Relaxed point defects in In3AsO7 (C2221)

Each is one defect in a periodic cell, named by the atoms that it adds and removes. Nearby atoms may have rearranged, and its site needn't be the most stable one. Unless it was free, the lattice is the bulk crystal's, which may come from another functional.

O in place of one In atom (As8In23O57, charge +1, atomic moments summing to 1.8 μB), loosely relaxed in r2SCAN:
88
Lattice="-7.1255 0 7.0185 -7.1255 0 -7.0185 0 -9.9963 7.0185" pbc="T T T"
O -7.32 -1.464 -5.341
O -5.119 -0.991 -3.726
O -9.472 -1.385 -3.632
In -7.287 -0.187 -3.631
O -6.093 -3.508 -3.391
O -7.021 -5.467 -1.769
In -5.393 -2.296 -1.753
O -3.793 -0.459 -1.758
In -9.106 -2.43 -1.706
O -7.281 -1.207 -1.689
O -10.731 -0.463 -1.744
O -8.693 -3.974 -0.187
O -6.131 -3.516 -0.158
As -7.142 -4.984 -0.026
As -3.566 -0.034 0.031
In -0.116 -0.034 -0.037
O -5.547 -5.99 0.132
O -2.398 -1.409 0.105
In -6.981 -0.034 0.121
O -8.068 -6.488 0.183
O -9.662 -1.428 0.221
O -4.989 -1.199 0.246
O -12.235 -0.971 0.16
O -6.966 -8.756 1.722
In -8.874 -7.714 1.748
In -5.23 -7.506 1.655
O -10.485 -6.4 1.728
O -7.264 -4.479 1.75
O -10.866 -3.727 1.721
In -8.922 -2.773 1.722
In -12.626 -2.552 1.715
O -3.391 -6.429 1.777
O -3.725 -3.751 1.782
In -1.831 -2.772 1.757
In -5.54 -2.634 1.785
O -7.302 -1.401 1.807
O -5.635 -5.925 3.167
O -8.167 -6.448 3.349
O -12.717 -6.014 3.327
O -5.013 -1.062 3.333
O -9.657 -1.543 3.356
As -10.64 -9.975 3.533
In -10.707 -4.993 3.488
As -7.14 -4.982 3.503
As -0.021 -4.981 3.503
As -10.633 -0.116 3.518
O -11.742 -8.555 3.626
In -3.548 -5.064 3.569
O -8.686 -3.981 3.686
O -1.544 -3.949 3.724
O -6.12 -3.517 3.694
O -9.1 -8.902 3.768
O -4.76 -8.387 3.752
O -5.42 -7.982 4.868
O -6.666 -8.609 4.953
In -12.419 -7.256 5.222
O -10.483 -6.29 5.229
O -3.778 -3.561 5.246
O -7.31 -1.295 5.223
In -8.636 -7.373 5.273
In -1.579 -7.401 5.263
O -3.274 -6.244 5.272
O -7.036 -5.474 5.255
O -10.9 -3.617 5.264
In -9.086 -2.496 5.263
In -5.37 -2.242 5.278
O -2.117 -8.905 6.793
O -11.617 -8.468 6.83
O -8.664 -3.968 6.814
O -9.022 -8.975 6.865
In -3.674 -5.053 6.946
O -6.094 -3.513 6.857
As -10.674 -9.968 7.022
O -4.844 -8.757 6.988
In -10.658 -5.038 7.018
As -7.117 -4.985 7.027
O -8.209 -6.438 7.157
O -5.638 -5.956 7.32
In -5.174 -7.506 8.748
O -3.288 -9.549 8.802
O -6.961 -8.69 8.839
In -8.884 -7.729 8.779
O -7.329 -4.496 8.77
O -10.693 -9.42 8.851
O -8.16 -6.463 10.351
In -7.027 -9.976 10.552
O -9.211 -8.996 10.746
O -6.921 -8.6 12.294

O in place of one In atom (As8In23O57, charge -1), loosely relaxed in r2SCAN:
88
Lattice="-7.1255 0 7.0185 -7.1255 0 -7.0185 0 -9.9963 7.0185" pbc="T T T"
O -7.132 -0.087 -6.173
O -7.265 -1.227 -5.29
O -9.448 -1.388 -3.696
O -5.182 -1.008 -3.71
As -3.614 -0.006 -3.522
O -6.057 -3.492 -3.42
O -6.959 -5.397 -1.774
O -10.604 -0.472 -1.77
O -3.808 -0.456 -1.767
In -9.129 -2.42 -1.736
In -5.358 -2.278 -1.734
O -7.277 -1.333 -1.693
O -8.646 -3.954 -0.184
O -6.017 -3.574 -0.132
As -7.113 -5.005 -0.02
In -3.589 -4.996 -0.015
As -10.629 -0.019 -0.007
O -8.165 -6.458 0.121
O -2.558 -1.442 0.108
O -11.909 -1.262 0.147
In -7.189 -0.041 0.081
O -5.586 -6.086 0.167
O -9.344 -1.323 0.171
O -5.118 -1.071 0.217
O -7.01 -8.93 1.748
In -8.94 -7.783 1.652
In -5.087 -7.632 1.69
O -10.501 -6.388 1.749
O -3.366 -6.387 1.719
O -7.218 -4.54 1.732
O -10.822 -3.716 1.725
In -1.854 -2.691 1.684
In -12.571 -2.516 1.724
O -3.729 -3.717 1.759
In -8.907 -2.726 1.77
In -5.531 -2.573 1.791
O -7.285 -1.407 1.859
O -8.108 -6.54 3.278
O -5.577 -6.11 3.292
O -12.753 -6.001 3.274
O -9.771 -1.507 3.343
O -1.154 -6.349 3.366
O -4.971 -1.085 3.354
As -10.63 -9.992 3.497
As -7.103 -5.052 3.468
In -10.712 -4.98 3.493
In -3.563 -5.001 3.514
As -0.025 -4.949 3.499
O -11.693 -8.554 3.646
O -4.689 -8.545 3.628
In -7.171 -9.991 3.697
O -9.127 -8.906 3.661
O -8.656 -4.016 3.66
O -1.534 -3.879 3.697
O -5.997 -3.642 3.654
O -7.304 -1.404 5.046
In -1.595 -7.483 5.25
O -10.521 -6.285 5.237
O -7.038 -5.507 5.245
O -10.877 -3.609 5.24
In -9.083 -2.404 5.249
O -6.957 -8.6 5.306
In -8.701 -7.391 5.253
In -12.425 -7.318 5.256
In -5.316 -7.288 5.278
O -3.407 -6.294 5.26
O -3.774 -3.592 5.272
In -5.429 -2.25 5.291
O -2.272 -8.804 6.772
O -11.741 -8.609 6.83
O -8.687 -3.94 6.809
O -9.155 -8.862 6.872
O -4.813 -8.595 6.922
O -6.114 -3.518 6.887
As -3.611 -9.973 7.002
As -7.14 -4.975 7.015
In -3.545 -5.011 7.008
O -8.181 -6.421 7.18
O -5.597 -5.999 7.208
O -10.626 -9.529 8.763
O -3.419 -9.538 8.764
O -6.977 -8.702 8.804
In -8.86 -7.695 8.801
In -5.179 -7.548 8.788
O -7.322 -4.459 8.764
In -7.094 -9.972 10.584
O -9.228 -8.979 10.691
O -6.942 -8.447 12.006

O in place of one In atom (As8In23O57, charge -3), loosely relaxed in r2SCAN:
88
Lattice="-7.1255 0 7.0185 -7.1255 0 -7.0185 0 -9.9963 7.0185" pbc="T T T"
O -7.292 -1.53 -5.079
O -5.13 -0.96 -3.634
In -7.207 -0.058 -3.572
As -7.12 -4.996 -3.504
O -6.025 -3.567 -3.365
O -6.951 -5.411 -1.753
In -9.073 -2.442 -1.758
In -5.375 -2.278 -1.761
O -7.288 -1.305 -1.785
O -3.599 -0.481 -1.747
O -10.771 -0.443 -1.738
O -8.676 -3.961 -0.167
O -6.108 -3.497 -0.134
As -7.114 -4.976 -0.002
In -7.204 -0.031 -0.018
O -8.119 -6.442 0.128
O -9.338 -1.306 0.117
O -5.152 -1.046 0.141
O -5.55 -5.994 0.197
O -2.647 -1.456 0.226
O -11.88 -1.232 0.265
In -8.82 -7.76 1.676
In -5.171 -7.626 1.736
O -10.47 -6.399 1.691
In -1.801 -2.686 1.749
O -3.411 -6.375 1.808
O -7.223 -4.498 1.767
O -10.823 -3.709 1.773
O -3.726 -3.691 1.754
In -8.909 -2.668 1.762
In -12.626 -2.5 1.793
In -5.534 -2.532 1.77
O -7.277 -1.349 1.802
O -6.96 -8.591 2
O -5.665 -6.109 3.342
O -12.694 -6.034 3.3
O -9.814 -1.528 3.309
O -8.317 -6.346 3.354
O -2.439 -1.382 3.374
O -5.025 -1.089 3.366
As -10.686 -9.986 3.521
In -10.599 -5.016 3.499
As -7.137 -4.983 3.52
In -3.694 -4.93 3.542
O -9.243 -8.879 3.68
O -4.513 -8.49 3.687
O -1.54 -3.954 3.714
O -8.621 -3.883 3.71
O -5.912 -3.647 3.688
O -7.405 -1.492 4.507
O -6.974 -8.615 5.242
In -8.706 -7.416 5.238
In -1.627 -7.484 5.28
In -12.454 -7.265 5.304
In -5.336 -7.311 5.253
O -10.529 -6.298 5.255
O -3.432 -6.242 5.279
O -7.052 -5.473 5.278
O -10.876 -3.625 5.295
O -3.753 -3.53 5.284
In -9.169 -2.326 5.334
In -5.399 -2.196 5.382
O -7.227 -1.279 6.025
O -9.158 -8.857 6.847
O -2.226 -8.82 6.842
O -8.622 -3.888 6.837
O -11.716 -8.552 6.866
O -4.771 -8.596 6.86
O -5.93 -3.66 6.919
As -10.64 -9.986 7.033
As -3.6 -9.963 7.026
In -10.614 -5.034 7.044
As -7.136 -4.992 7.038
In -3.656 -4.947 7.019
O -8.314 -6.367 7.164
O -5.664 -6.114 7.2
O -6.965 -8.629 8.688
O -10.554 -9.486 8.775
O -3.556 -9.51 8.786
In -8.901 -7.689 8.805
In -5.116 -7.556 8.761
O -7.282 -4.558 8.782
O -8.196 -6.43 10.404
As -10.681 -9.988 10.527
In -6.929 -9.759 10.494
O -9.13 -8.991 10.683
O -4.721 -8.595 10.682
O -6.952 -8.44 12.104

O in place of one In atom (As8In23O57, charge -2, atomic moments summing to 0.9 μB), loosely relaxed in r2SCAN:
88
Lattice="-7.1255 0 7.0185 -7.1255 0 -7.0185 0 -9.9963 7.0185" pbc="T T T"
O -7.321 -1.525 -5.04
O -5.068 -1.018 -3.704
In -7.12 -0.018 -3.581
O -6.032 -3.586 -3.371
O -6.981 -5.456 -1.764
In -9.067 -2.443 -1.78
In -5.396 -2.289 -1.776
O -7.279 -1.285 -1.801
O -3.709 -0.475 -1.757
O -10.761 -0.454 -1.749
O -8.657 -3.957 -0.18
O -6.094 -3.528 -0.149
In -10.659 -5.026 0.003
As -7.115 -4.992 -0.014
As -10.627 -0.012 0.006
O -8.162 -6.434 0.131
O -9.334 -1.334 0.098
O -5.571 -6.03 0.177
O -2.593 -1.442 0.153
O -11.883 -1.265 0.228
O -5.145 -1.093 0.167
In -8.827 -7.787 1.683
In -5.174 -7.602 1.732
O -10.471 -6.429 1.713
In -8.939 -2.685 1.744
In -1.83 -2.678 1.731
O -3.394 -6.396 1.765
O -7.217 -4.493 1.762
O -10.838 -3.724 1.752
O -3.748 -3.712 1.76
In -5.552 -2.564 1.776
In -12.672 -2.537 1.752
O -7.302 -1.37 1.846
O -6.948 -8.589 1.946
O -8.293 -6.349 3.342
O -12.708 -6.058 3.298
O -5.619 -6.036 3.344
O -9.663 -1.484 3.378
O -2.579 -1.475 3.357
O -5.122 -1.04 3.396
In -10.636 -5.038 3.488
As -7.137 -4.967 3.522
In -3.57 -4.994 3.521
O -4.544 -8.512 3.648
O -9.187 -8.957 3.654
O -11.752 -8.545 3.652
O -1.532 -3.965 3.696
O -8.642 -3.879 3.71
O -6.038 -3.534 3.707
O -6.953 -8.593 5.204
In -8.704 -7.425 5.215
In -5.316 -7.292 5.245
O -7.308 -1.317 5.241
In -1.593 -7.496 5.269
In -12.427 -7.317 5.294
O -10.522 -6.308 5.258
O -3.394 -6.298 5.26
O -7.052 -5.463 5.266
O -10.922 -3.655 5.262
O -3.732 -3.616 5.284
In -9.217 -2.404 5.302
In -5.294 -2.227 5.34
O -7.229 -0.432 6.336
O -9.141 -8.878 6.817
O -2.306 -8.773 6.827
O -8.686 -3.923 6.839
O -11.706 -8.576 6.884
O -4.855 -8.63 6.872
O -6.108 -3.52 6.859
In -7.152 -9.991 6.976
As -3.623 -9.973 7.013
In -10.669 -5.03 7.029
As -7.139 -4.977 7.015
O -8.232 -6.408 7.152
O -5.595 -6.02 7.179
O -6.972 -8.663 8.71
O -3.564 -9.554 8.771
O -10.481 -9.54 8.769
In -8.889 -7.708 8.769
In -5.144 -7.554 8.754
O -7.254 -4.549 8.765
O -8.211 -6.439 10.376
As -10.675 -9.994 10.523
As -3.568 -9.989 10.528
In -7.035 -9.895 10.464
As -7.117 -5.014 10.517
O -9.137 -8.996 10.708
O -6.933 -8.51 12.042

As in place of one O atom (As9In24O55, charge +1), relaxed in r2SCAN:
88
Lattice="-7.1255 0 7.0185 -7.1255 0 -7.0185 0 -9.9963 7.0185" pbc="T T T"
O -6.941 -1.373 -5.258
O -9.242 -1.18 -3.706
O -8.094 -3.563 -3.254
In -5.256 -2.412 -1.84
O -7.043 -1.257 -1.805
O -10.587 -0.493 -1.776
O -7.048 -5.51 -1.663
In -8.946 -2.273 -1.734
O -3.371 -0.461 -1.741
O -8.652 -3.707 -0.168
O -6.12 -3.456 -0.209
In -10.623 -4.93 -0.032
As -7.283 -4.82 0.037
As -10.691 -0.055 -0.009
In -6.959 -0.069 0.016
O -11.614 -1.58 0.135
O -4.751 -1.327 0.114
O -8.533 -6.175 0.168
O -2.094 -1.155 0.221
O -9.104 -0.988 0.175
As -5.12 -6 0.346
O -10.847 -6.368 1.691
In -5.307 -2.705 1.713
O -7.339 -8.728 1.768
In -9.115 -7.566 1.751
O -7.273 -4.348 1.787
O -10.537 -3.676 1.755
O -3.378 -3.717 1.779
In -12.445 -2.696 1.759
In -1.521 -2.636 1.821
In -8.759 -2.515 1.789
O -6.954 -1.406 1.783
In -5.352 -8.118 1.905
O -3.913 -6.542 1.856
O -6.035 -6.415 3.293
O -8.603 -6.112 3.298
O -4.747 -1.381 3.337
O -9.101 -0.989 3.333
O -1.563 -6.032 3.373
In -10.599 -4.941 3.44
O -11.655 -1.506 3.368
As -14.217 -5.023 3.536
As -7.179 -5.001 3.507
In -3.669 -5.027 3.519
As -10.666 -0.031 3.545
In -7.026 -0.02 3.487
As -3.555 -0.045 3.483
In -7.365 -9.947 3.561
O -9.442 -8.711 3.645
O -2.582 -8.503 3.643
O -12.68 -3.996 3.635
O -5.682 -3.921 3.639
O -5.137 -9.065 3.792
O -8.345 -3.632 3.759
O -10.724 -6.301 5.007
O -3.456 -3.593 5.129
In -12.534 -7.518 5.22
In -1.781 -7.291 5.247
O -10.563 -3.462 5.219
In -8.897 -2.194 5.237
In -5.54 -7.4 5.256
In -8.928 -7.334 5.257
O -3.716 -6.292 5.301
O -7.21 -5.518 5.269
In -5.193 -2.432 5.252
O -6.97 -1.29 5.286
O -7.293 -8.591 5.36
O -4.98 -8.853 6.826
In -10.194 -4.716 6.827
O -5.63 -3.932 6.843
O -8.27 -3.633 6.829
O -12.313 -9.13 6.863
O -2.323 -8.658 6.868
O -9.801 -8.493 6.876
As -3.538 -9.995 7.021
In -0.148 -9.971 6.997
As -7.075 -5.028 7.027
O -6.023 -6.432 7.178
O -8.61 -6.122 7.234
O -10.82 -9.601 8.796
O -3.628 -9.516 8.767
O -7.256 -8.72 8.752
In -5.353 -7.683 8.752
In -9.082 -7.607 8.774
O -7.105 -4.515 8.775
O -6.118 -6.498 10.361
O -4.989 -8.9 10.679
O -7.267 -8.598 12.206

As in place of one O atom (As9In24O55, charge +3), loosely relaxed in r2SCAN:
88
Lattice="-7.1255 0 7.0185 -7.1255 0 -7.0185 0 -9.9963 7.0185" pbc="T T T"
O -6.904 -1.346 -5.229
O -9.121 -1.079 -3.624
O -8.282 -3.599 -3.311
In -5.138 -2.465 -1.801
O -6.938 -1.342 -1.754
O -10.648 -0.46 -1.752
O -3.357 -0.445 -1.758
O -7.536 -5.523 -1.734
In -8.908 -2.228 -1.717
O -5.143 -4.167 -0.195
As -5.502 -5.897 -0.129
O -8.102 -3.394 -0.119
In -7.001 -0.106 0.014
As -3.527 -0.025 -0.005
As -7.614 -5.001 0.131
O -4.656 -1.478 0.107
O -11.747 -1.436 0.172
O -2.018 -1.098 0.181
O -9.154 -0.989 0.197
O -8.964 -6.03 0.293
O -4.324 -6.262 1.166
O -10.518 -3.725 1.732
O -7.333 -8.668 1.753
In -9.203 -7.638 1.82
O -7.069 -4.436 1.794
O -3.292 -3.722 1.803
In -5.252 -2.78 1.769
In -12.42 -2.692 1.783
In -8.74 -2.513 1.816
In -1.518 -2.532 1.816
O -6.882 -1.449 1.771
In -5.352 -7.976 1.927
O -10.956 -6.446 1.898
O -1.703 -6.047 3.191
O -6.022 -6.474 3.336
O -8.598 -6.06 3.306
O -4.547 -1.525 3.348
O -9.121 -0.966 3.293
O -11.664 -1.509 3.375
In -10.596 -4.965 3.493
As -7.096 -5 3.531
As -0.077 -5.032 3.527
As -3.529 -0.073 3.489
As -10.691 -0.029 3.523
In -7.101 -0.038 3.47
In -7.198 -9.99 3.563
O -2.644 -8.474 3.582
O -9.626 -8.611 3.701
In -3.447 -4.807 3.672
O -5.548 -3.968 3.703
O -8.162 -3.549 3.716
O -5.147 -9.06 3.779
O -12.781 -4.031 3.773
In -12.541 -7.637 5.034
O -10.419 -3.48 5.117
In -1.876 -7.325 5.203
O -10.733 -6.23 5.216
In -8.815 -2.178 5.221
O -7.319 -8.63 5.33
In -5.547 -7.444 5.254
In -8.915 -7.306 5.259
O -3.757 -6.286 5.255
O -7.205 -5.511 5.291
In -5.13 -2.392 5.281
O -6.911 -1.259 5.266
O -3.369 -3.582 5.431
O -12.293 -8.926 6.839
O -5.04 -8.948 6.856
O -2.432 -8.579 6.876
O -9.74 -8.484 6.893
In -10.117 -4.671 6.88
O -5.668 -3.858 6.851
O -8.238 -3.597 6.855
As -10.71 -9.993 7.019
In -0.054 -9.952 7.004
As -7.072 -4.991 7.042
In -3.852 -5.102 7.085
O -5.897 -6.35 7.174
O -8.555 -6.111 7.254
O -7.299 -8.757 8.722
In -5.433 -7.739 8.744
In -9.074 -7.626 8.738
O -3.566 -9.597 8.765
O -10.897 -9.536 8.784
O -7.026 -4.494 8.795
O -6.259 -6.534 10.367
O -5.094 -9.049 10.579
O -7.34 -8.608 12.204

As in place of one O atom (As9In24O55, charge +5), loosely relaxed in r2SCAN:
88
Lattice="-7.1255 0 7.0185 -7.1255 0 -7.0185 0 -9.9963 7.0185" pbc="T T T"
O -7.332 -1.325 -5.264
O -5.041 -1.145 -3.718
As -10.705 -0.017 -3.471
As -3.59 -0.009 -3.526
O -5.977 -3.685 -3.209
O -7.179 -5.625 -1.813
In -9.016 -2.439 -1.796
O -7.24 -1.279 -1.778
O -3.81 -0.396 -1.775
In -5.317 -2.175 -1.694
O -10.941 -0.398 -1.738
As -6.976 -4.914 -0.267
O -8.498 -3.925 -0.209
O -6.023 -3.506 -0.027
In -7.265 -0.06 0.014
As -10.718 -0.01 0.013
As -3.577 -0.014 -0.04
O -5.525 -5.962 0.054
O -2.56 -1.464 0.078
O -9.551 -1.408 0.059
O -12.163 -1.14 0.209
O -5.129 -0.975 0.186
O -7.967 -6.288 0.493
In -5.242 -7.456 1.747
O -10.275 -6.561 1.745
O -3.683 -3.706 1.75
O -6.93 -8.706 1.751
In -8.945 -8.256 1.759
O -3.436 -6.424 1.754
As -8.925 -5.432 1.766
O -10.95 -3.747 1.76
In -12.765 -2.564 1.755
In -9.067 -2.566 1.75
In -1.857 -2.587 1.75
In -5.38 -2.409 1.758
O -7.315 -1.469 1.755
O -8.016 -6.301 3.064
O -12.781 -6.129 3.297
O -5.141 -0.971 3.325
O -5.548 -5.979 3.419
O -2.586 -1.48 3.424
O -9.559 -1.415 3.444
In -3.407 -5.03 3.467
O -6.007 -3.519 3.54
In -7.256 -0.06 3.49
In -6.931 -9.938 3.556
O -4.775 -8.624 3.578
O -11.645 -8.492 3.576
O -1.458 -3.898 3.64
In -11.139 -4.771 3.708
O -8.487 -3.919 3.725
O -9.11 -8.995 3.755
As -6.973 -4.921 3.774
In -1.619 -7.465 5.218
In -12.348 -7.39 5.239
O -10.488 -6.249 5.191
O -3.718 -3.539 5.155
In -5.316 -2.178 5.209
O -6.944 -8.567 5.33
In -8.745 -7.464 5.3
In -5.225 -7.391 5.28
O -3.37 -6.252 5.322
O -7.138 -5.623 5.328
In -9.018 -2.438 5.3
O -7.24 -1.28 5.285
O -10.848 -3.535 5.38
O -5.968 -3.68 6.729
O -1.984 -8.979 6.775
O -9.252 -8.908 6.813
In -4.007 -4.776 6.82
O -11.895 -8.619 6.942
O -4.521 -8.495 6.943
O -8.578 -3.9 6.883
In -14.069 -9.941 6.968
In -10.539 -5.033 7.056
As -7.167 -5.025 7.079
O -5.653 -6.132 7.243
O -8.317 -6.372 7.25
O -3.399 -9.674 8.773
O -10.487 -9.61 8.771
O -7.048 -8.759 8.772
In -8.957 -7.775 8.769
In -5.246 -7.638 8.77
O -7.051 -4.439 8.775
O -8.316 -6.375 10.286
As -7.166 -5.027 10.468
O -9.256 -8.911 10.727
O -6.944 -8.567 12.214

As in place of one O atom (As9In24O55, charge +7), loosely relaxed in r2SCAN:
88
Lattice="-7.1255 0 7.0185 -7.1255 0 -7.0185 0 -9.9963 7.0185" pbc="T T T"
O -7.122 -1.272 -5.276
As -7.13 -4.977 -3.514
O -7.131 -1.316 -1.969
In -9.048 -2.281 -1.885
In -5.211 -2.281 -1.887
O -10.671 -0.502 -1.763
O -3.564 -0.503 -1.764
O -7.074 -5.264 -1.728
As -7.156 -5.214 -0.063
In -7.126 -0.047 -0.108
In -7.101 -9.845 0.017
O -9.096 -1.152 0.027
O -5.172 -1.152 0.009
O -8.535 -6.271 0.112
O -5.861 -6.339 0.183
O -11.607 -1.457 0.277
O -2.675 -1.475 0.294
O -5.962 -3.857 0.521
O -8.28 -3.834 0.528
O -7.125 -8.576 1.747
In -9.041 -7.674 1.738
O -3.516 -6.479 1.743
O -10.878 -3.841 1.746
In -12.703 -2.689 1.735
In -1.537 -2.689 1.748
In -4.476 -2.107 1.736
In -5.201 -7.683 1.756
O -10.735 -6.485 1.77
O -3.366 -3.831 1.754
As -7.103 -3.251 1.8
In -9.753 -2.132 1.758
O -7.121 -1.586 1.768
O -8.264 -3.819 3.096
O -5.944 -3.808 3.103
O -11.58 -1.472 3.193
O -2.649 -1.454 3.2
O -8.43 -6.31 3.326
O -5.751 -6.285 3.354
O -12.958 -6.236 3.376
O -1.309 -6.226 3.387
As -10.738 -9.95 3.533
In -7.148 -9.846 3.476
In -10.995 -5.079 3.501
In -3.305 -5.088 3.495
O -9.087 -1.153 3.482
O -5.148 -1.133 3.48
O -9.255 -8.92 3.579
O -4.988 -8.933 3.587
As -7.107 -5.223 3.604
In -7.135 -0.045 3.61
O -11.885 -8.63 3.734
O -12.929 -3.735 3.674
O -1.313 -3.739 3.689
In -8.873 -7.414 5.212
In -5.385 -7.418 5.225
O -7.127 -8.566 5.29
In -12.511 -7.403 5.312
In -1.756 -7.421 5.293
O -10.688 -6.301 5.27
O -3.575 -6.322 5.252
O -7.132 -5.379 5.266
O -10.692 -3.626 5.261
O -3.556 -3.632 5.265
In -9.036 -2.293 5.372
In -5.212 -2.303 5.364
O -7.123 -1.318 5.464
O -9.466 -8.652 6.792
O -4.785 -8.654 6.798
O -8.438 -3.755 6.823
O -5.811 -3.76 6.822
O -12.111 -8.92 6.926
O -2.136 -8.935 6.929
As -10.634 -9.959 6.982
As -3.616 -9.959 6.98
In -10.378 -5.073 7.025
In -3.819 -5.104 7.028
As -7.117 -4.999 7.037
O -8.423 -6.246 7.169
O -5.81 -6.24 7.176
O -10.385 -9.634 8.765
O -3.879 -9.643 8.766
O -7.125 -8.881 8.771
In -8.927 -7.702 8.767
In -5.32 -7.709 8.783
O -7.13 -4.471 8.773
As -10.635 -9.963 10.545
O -9.456 -8.663 10.734
O -7.126 -8.561 12.244

As in place of one O atom (As9In24O55, charge -1), loosely relaxed in r2SCAN:
88
Lattice="-7.1255 0 7.0185 -7.1255 0 -7.0185 0 -9.9963 7.0185" pbc="T T T"
O -7.308 -1.629 -5.281
O -5.081 -1.034 -3.682
O -9.475 -1.345 -3.649
O -6.113 -3.521 -3.39
In -7.416 -0.209 -3.421
O -6.995 -5.435 -1.774
In -5.365 -2.27 -1.808
O -10.822 -0.511 -1.777
O -3.679 -0.521 -1.76
In -9.117 -2.435 -1.735
O -7.297 -1.329 -1.654
O -8.615 -3.86 -0.17
O -6.032 -3.541 -0.178
In -10.599 -5.004 -0.016
As -7.118 -4.971 -0.031
In -3.588 -4.953 -0.048
O -8.314 -6.314 0.074
O -5.58 -6.017 0.141
O -9.694 -1.477 0.149
O -2.343 -1.332 0.121
O -12.223 -1.022 0.142
O -5.011 -1.13 0.179
In -8.992 -7.628 1.729
In -4.892 -7.479 1.741
O -10.564 -6.365 1.728
O -7.196 -4.517 1.741
O -3.749 -3.66 1.727
In -1.814 -2.802 1.747
In -8.915 -2.655 1.739
In -5.579 -2.574 1.732
In -12.585 -2.526 1.742
O -7.289 -1.326 1.74
As -6.883 -8.743 1.753
O -3.244 -6.258 1.759
O -10.816 -3.719 1.751
O -5.607 -6.053 3.342
O -12.68 -5.998 3.332
O -9.669 -1.467 3.331
O -5.019 -1.122 3.294
O -8.348 -6.294 3.406
In -10.588 -5.008 3.5
As -7.121 -4.975 3.509
In -3.677 -4.906 3.539
O -5.953 -3.586 3.647
O -4.384 -8.451 3.75
O -1.576 -3.989 3.7
O -8.577 -3.834 3.664
O -9.383 -8.831 3.806
O -7.293 -1.334 5.134
O -6.967 -8.587 5.232
In -1.623 -7.433 5.187
In -12.467 -7.273 5.249
O -3.421 -6.255 5.243
O -10.88 -3.602 5.217
In -9.128 -2.418 5.224
In -8.747 -7.439 5.302
In -5.333 -7.288 5.254
O -10.538 -6.268 5.251
O -6.988 -5.433 5.253
O -3.756 -3.588 5.297
In -5.363 -2.261 5.286
O -2.269 -8.81 6.694
O -11.509 -8.44 6.754
O -8.683 -3.963 6.798
O -9.065 -9.023 6.875
O -4.847 -8.651 6.898
O -6.09 -3.531 6.872
In -7.376 -0.203 6.9
As -10.677 -9.987 6.994
As -3.593 -9.972 6.992
In -6.979 -9.903 7.003
As -7.119 -4.99 7.002
O -8.159 -6.464 7.136
O -5.581 -6.017 7.174
O -10.626 -9.491 8.758
O -3.421 -9.513 8.761
O -6.939 -8.659 8.755
In -8.841 -7.726 8.759
In -5.218 -7.482 8.765
O -7.294 -4.592 8.757
O -8.102 -6.495 10.371
As -10.678 -9.994 10.521
As -3.603 -9.97 10.527
In -7.002 -9.911 10.507
As -7.124 -4.992 10.514
O -9.065 -9.014 10.641
O -4.838 -8.636 10.624
O -6.965 -8.593 12.285

As in place of one O atom (As9In24O55, charge +2, atomic moments summing to 0.7 μB), loosely relaxed in r2SCAN:
88
Lattice="-7.1255 0 7.0185 -7.1255 0 -7.0185 0 -9.9963 7.0185" pbc="T T T"
O -6.945 -1.352 -5.218
O -9.261 -1.167 -3.678
O -8.13 -3.584 -3.233
In -5.233 -2.432 -1.837
O -7.035 -1.299 -1.777
O -10.631 -0.448 -1.769
O -7.068 -5.576 -1.659
In -8.984 -2.226 -1.744
O -3.351 -0.479 -1.745
O -5.989 -3.713 -0.243
O -8.636 -3.642 -0.175
As -7.386 -4.82 -0.04
In -6.985 -0.076 0.008
As -10.717 -0.005 -0.002
As -3.533 -0.028 0
O -11.745 -1.464 0.124
O -4.725 -1.399 0.099
O -8.554 -6.167 0.162
O -2.075 -1.154 0.215
O -9.165 -0.992 0.175
As -4.927 -5.865 0.556
O -10.851 -6.383 1.695
O -7.194 -4.487 1.714
O -10.555 -3.684 1.734
In -5.289 -2.732 1.724
O -6.953 -1.456 1.722
O -7.353 -8.726 1.771
In -9.123 -7.575 1.764
O -3.339 -3.692 1.815
In -12.444 -2.665 1.758
In -1.514 -2.605 1.829
In -8.785 -2.507 1.787
O -3.866 -6.602 1.939
In -5.382 -8.106 1.958
O -6.075 -6.477 3.322
O -8.645 -6.088 3.321
O -4.782 -1.364 3.342
O -9.088 -0.976 3.309
O -1.552 -6.04 3.364
In -10.655 -4.975 3.427
O -11.632 -1.524 3.37
As -14.232 -5.015 3.512
As -7.166 -5.027 3.495
As -10.667 -0.037 3.543
In -6.993 -0.04 3.469
As -3.579 -0.025 3.488
In -7.358 -9.953 3.579
O -9.464 -8.696 3.645
O -2.589 -8.514 3.638
In -3.576 -4.986 3.552
O -12.704 -3.988 3.647
O -5.647 -3.968 3.61
O -8.255 -3.592 3.676
O -5.146 -9.097 3.82
O -10.793 -6.319 5.045
O -10.519 -3.481 5.148
In -12.59 -7.464 5.196
In -1.811 -7.327 5.242
O -3.468 -3.572 5.177
In -5.212 -2.426 5.243
In -8.876 -2.185 5.197
In -5.54 -7.423 5.262
In -8.952 -7.332 5.259
O -3.715 -6.291 5.294
O -7.221 -5.496 5.265
O -6.97 -1.269 5.28
O -7.314 -8.602 5.363
O -4.995 -8.9 6.823
In -10.105 -4.663 6.792
O -5.628 -3.906 6.843
O -8.233 -3.604 6.811
O -12.317 -8.957 6.875
O -2.342 -8.657 6.877
O -9.769 -8.483 6.898
In -0.132 -9.956 6.998
As -7.058 -5.018 7.019
In -3.593 -4.952 6.992
O -5.965 -6.4 7.166
O -8.565 -6.122 7.235
O -7.244 -8.742 8.748
In -5.352 -7.704 8.738
O -10.863 -9.591 8.799
O -3.641 -9.542 8.763
In -9.05 -7.615 8.784
O -7.106 -4.488 8.768
O -6.113 -6.472 10.331
O -5.009 -8.878 10.664
O -7.272 -8.59 12.203
